Relaxed crystal structures

PbGe2Te3 (P3m1), relaxed in r2SCAN+rVV10:
{"group": "P3m1", "cell": {"a": 4.292, "c": 11.027}, "sites": [["Pb", "1a", 0, 0, 0], ["Te", "1b", "1/3", "2/3", 0.1639], ["Ge", "1c", "2/3", "1/3", 0.3408], ["Te", "1a", 0, 0, 0.4725], ["Ge", "1b", "1/3", "2/3", 0.6521], ["Te", "1c", "2/3", "1/3", 0.7831]]}

Ge2SiTe3 (P3m1), relaxed in r2SCAN+rVV10:
{"group": "P3m1", "cell": {"a": 4.131, "c": 10.717}, "sites": [["Si", "1a", 0, 0, 0], ["Te", "1b", "1/3", "2/3", 0.1294], ["Ge", "1c", "2/3", "1/3", 0.3357], ["Te", "1a", 0, 0, 0.4725], ["Ge", "1b", "1/3", "2/3", 0.6767], ["Te", "1c", "2/3", "1/3", 0.8146]]}

SnGe2Te3 (P3m1), relaxed in r2SCAN+rVV10:
{"group": "P3m1", "cell": {"a": 4.263, "c": 10.948}, "sites": [["Sn", "1a", 0, 0, 0], ["Te", "1b", "1/3", "2/3", 0.1543], ["Ge", "1c", "2/3", "1/3", 0.3413], ["Te", "1a", 0, 0, 0.4724], ["Ge", "1b", "1/3", "2/3", 0.6596], ["Te", "1c", "2/3", "1/3", 0.791]]}

GeSbTe (P3m1), relaxed in r2SCAN+rVV10:
{"group": "P3m1", "cell": {"a": 4.193, "c": 11.296}, "sites": [["Sb", "1a", 0, 0, 0], ["Sb", "1b", "1/3", "2/3", 0.1396], ["Ge", "1c", "2/3", "1/3", 0.3197], ["Te", "1a", 0, 0, 0.4445], ["Ge", "1b", "1/3", "2/3", 0.6371], ["Te", "1c", "2/3", "1/3", 0.762]]}

SnGe2Te3 (P3m1), relaxed in HSEsol:
{"group": "P3m1", "cell": {"a": 4.229, "c": 10.832}, "sites": [["Sn", "1a", 0, 0, 0], ["Te", "1b", "1/3", "2/3", 0.1553], ["Ge", "1c", "2/3", "1/3", 0.3407], ["Te", "1a", 0, 0, 0.4723], ["Ge", "1b", "1/3", "2/3", 0.6585], ["Te", "1c", "2/3", "1/3", 0.7904]]}

SnGe2Te3 (P3m1), relaxed in r2SCAN+rVV10:
{"group": "P3m1", "cell": {"a": 4.131, "c": 12.068}, "sites": [["Sn", "1a", 0, 0, 0], ["Te", "1b", "1/3", "2/3", 0.1375], ["Te", "1c", "2/3", "1/3", 0.4024], ["Ge", "1a", 0, 0, 0.5212], ["Ge", "1b", "1/3", "2/3", 0.6682], ["Te", "1c", "2/3", "1/3", 0.7881]]}

SnGe2Te3 (Cm), relaxed in r2SCAN+rVV10:
{"group": "Cm", "cell": {"a": 7.677, "b": 4.265, "c": 10.52, "beta": 91.41}, "sites": [["Sn", "2a", 0, 0, 0], ["Ge", "2a", 0.6809, 0, 0.3405], ["Ge", "2a", 0.3472, 0, 0.6592], ["Te", "2a", 0.3046, 0, 0.1881], ["Te", "2a", 0.9724, 0, 0.5078], ["Te", "2a", 0.6386, 0, 0.8274]]}
